Relaxed surfaces of Al3Ru2Ge2Re (P4/mmm)

Miller indices refer to the conventional cell with roughly a = 3.2 Å, c = 11.2 Å. A slab's termination, or an adsorbate's site, needn't be the most stable one. Unless it was free, the lattice is the bulk crystal's, which may come from another functional.

A (001) slab (3 Al, 2 Ge, 1 Re and 2 Ru atoms), relaxed in r2SCAN with the first 4 atoms held:
8
Lattice="3.1629 0 0 0 3.1629 0 0 0 24.1432" pbc="T T F"
Ge 1.581 1.581 10.041
Al 0 0 11.512
Ru 1.581 1.581 12.697
Al 0 0 14.198
Ge 1.581 1.581 7.259
Re 0 0 8.753
Ru 1.581 1.581 15.702
Al 0 0 16.851

A (110) slab (15 Al, 10 Ge, 5 Re and 10 Ru atoms), relaxed in r2SCAN:
40
Lattice="4.4731 0 0 0 11.094 0 0 0 23.4661" pbc="T T F"
Ge 2.237 4.15 7.102
Ge 2.237 6.944 7.102
Al 0 2.716 7.241
Al 0 8.378 7.241
Al 0 0 7.427
Ru 2.237 1.445 7.399
Re 0 5.547 7.366
Ru 2.237 9.649 7.399
Al 2.237 0 9.544
Ru 0 1.517 9.549
Al 2.237 2.727 9.469
Ge 0 4.172 9.473
Re 2.237 5.547 9.479
Ge 0 6.922 9.473
Al 2.237 8.367 9.469
Ru 0 9.577 9.549
Al 0 0 11.733
Ru 2.237 1.511 11.733
Al 0 2.728 11.733
Ge 2.237 4.169 11.733
Re 0 5.547 11.733
Ge 2.237 6.925 11.733
Al 0 8.366 11.733
Ru 2.237 9.583 11.733
Al 2.237 0 13.922
Ru 0 1.517 13.917
Ru 0 9.577 13.917
Al 2.237 2.727 13.997
Ge 0 4.172 13.993
Re 2.237 5.547 13.987
Ge 0 6.922 13.993
Al 2.237 8.367 13.997
Al 0 0 16.039
Ru 2.237 1.445 16.067
Re 0 5.547 16.1
Ru 2.237 9.649 16.067
Al 0 2.716 16.225
Al 0 8.378 16.225
Ge 2.237 4.15 16.364
Ge 2.237 6.944 16.364
